Relaxed surfaces of BaS4Cu4 (P-3m1)

Miller indices refer to the conventional cell with roughly a = 4.0 Å, c = 12.2 Å. A slab's termination, or an adsorbate's site, needn't be the most stable one. Unless it was free, the lattice is the bulk crystal's, which may come from another functional.

A (11-21) slab (6 Ba, 24 Cu and 24 S atoms), relaxed in r2SCAN:
54
Lattice="6.7673 0 0 3.3836 12.556 0 0 0 27.0451" pbc="T T F"
Ba 7.186 9.821 7.307
S 7.622 6.995 7.838
S 4.286 9.659 8.095
Cu 2.818 8 8.448
Cu 5.691 6.971 8.85
S 5.619 1.864 8.868
S 3.395 4.662 9.653
Cu 0.696 2.468 9.862
Cu 5.443 3.873 9.878
S 3.837 6.689 9.97
Ba 3.433 11.866 10.034
Cu 7.701 7.676 10.124
Cu 5.49 9.322 10.081
S 7.733 9.965 10.274
Cu 4.574 1.718 10.893
S 2.294 1.467 10.969
Cu 2.221 3.797 11.399
S 6.801 4.496 11.516
S 6.904 6.626 11.912
Cu 4.67 7.232 12.057
Cu 8.918 9.187 12.126
S 4.421 9.548 12.137
Ba 6.73 11.66 12.525
S 5.677 1.137 12.844
Cu 1.166 1.565 12.966
Cu 5.531 3.461 13.16
S 3.347 4.169 13.353
S 3.42 6.259 13.692
Cu 8.004 6.968 13.885
Cu 5.601 8.863 14.079
S 7.857 9.291 14.202
Ba 3.421 11.325 14.52
S 2.346 0.881 14.908
Cu 4.616 1.241 14.919
Cu 2.097 3.197 14.988
S 6.631 3.803 15.134
S 6.734 5.932 15.529
Cu 4.547 6.631 15.646
S 4.473 8.961 16.076
Cu 8.961 8.711 16.152
S 5.802 0.463 16.771
Cu 5.834 2.752 16.921
Cu 1.277 1.107 16.964
Ba 6.718 11.118 17.011
S 2.931 3.739 17.075
Cu 8.091 6.556 17.167
Cu 6.071 7.96 17.183
S 3.372 5.766 17.392
Cu 1.076 3.458 18.195
S 7.915 8.564 18.177
Cu 3.949 2.428 18.597
S 2.482 0.77 18.95
S 5.912 3.433 19.207
Ba 6.348 0.607 19.738

A (11-22) slab (6 Ba, 24 Cu and 24 S atoms), relaxed in r2SCAN with the first 21 atoms held:
54
Lattice="6.7673 0 0 0 13.004 0 0 0 26.8443" pbc="T T F"
Cu 1.128 6.953 11.491
S 2.256 0.881 11.627
Cu 4.512 1.324 11.766
Cu 5.639 8.746 12.056
S 1.128 9.188 12.195
Cu 2.256 3.116 12.331
S 0 3.719 12.521
Ba 3.384 11.243 12.843
S 0 5.763 13.164
Cu 4.512 6.366 13.355
S 5.639 0.294 13.49
Cu 1.128 0.737 13.629
Cu 2.256 8.159 13.919
S 4.512 8.601 14.059
Cu 5.639 2.529 14.194
S 3.384 3.132 14.384
Ba 0 10.656 14.706
S 3.384 5.176 15.028
Cu 1.128 5.779 15.218
S 2.256 12.711 15.353
Cu 4.512 0.15 15.493
S 2.153 2.079 7.79
Ba 3.45 12.349 8.254
S 1.166 10.419 8.353
S 6.669 4.845 8.837
Cu 3.967 2.549 8.893
Cu 6.329 9.073 9.018
Cu 1.9 3.95 9.063
S 6.727 6.845 9.557
S 5.608 1.391 9.741
Cu 1.156 1.634 9.76
Cu 4.689 7.497 10.149
Cu 2.174 9.492 10.145
S 4.465 9.789 10.234
Cu 5.643 3.644 10.519
S 3.381 4.275 10.713
Ba 0.002 11.857 10.779
S 3.317 6.32 11.4
Cu 5.664 7.474 15.667
S 1.163 8.028 15.858
Cu 2.174 1.941 15.987
S 0.067 3.071 16.05
Cu 6.45 1.041 16.776
Cu 4.871 3.015 17.074
Cu 3.481 5.463 17.295
S 5.667 12.107 17.378
Cu 0.156 4.822 17.498
Cu 2.179 8.718 17.594
S 5.412 6.432 17.658
S 2.988 2.607 18.073
Ba 2.623 12.489 18.33
S 2.031 4.461 18.636
Ba 5.778 9.158 18.781
S 2.736 9.671 19.394

A (01-11) slab (4 Ba, 16 Cu and 16 S atoms), relaxed in r2SCAN with the first 14 atoms held:
36
Lattice="3.9071 0 0 -1.9535 12.8564 0 0 0 28.5672" pbc="T T F"
S 1.954 11.372 12.13
Cu 0 5.526 12.556
Ba 1.954 0.891 12.651
Cu 1.954 9.111 12.747
S 0 3.266 13.173
S 0 8.798 14.002
Cu 1.954 4.01 14.139
Cu 1.954 11.518 14.429
S 0 6.73 14.566
S 0 12.262 15.395
Cu 1.954 6.417 15.82
Ba 0 1.781 15.916
Cu 0 10.002 16.011
S 1.954 4.156 16.437
S 0 5.383 8.44
S 0 10.204 8.829
Ba 1.954 12.583 8.931
Cu 1.954 9.168 9.063
Cu 1.954 4.795 9.335
Cu 0 3.208 9.368
S 1.954 2.023 9.535
Cu 0 7.327 9.642
S 1.954 7.779 10.886
Cu 0 10.692 11.087
S 1.954 5.729 11.521
S 1.954 9.799 17.046
Cu 0 4.836 17.481
S 1.954 7.749 17.681
Cu 0 8.201 18.925
S 0 0.648 19.032
Cu 1.954 10.733 19.232
Cu 0 12.32 19.199
Cu 1.954 6.36 19.504
Ba 1.954 2.945 19.636
S 0 5.324 19.738
S 0 10.145 20.127
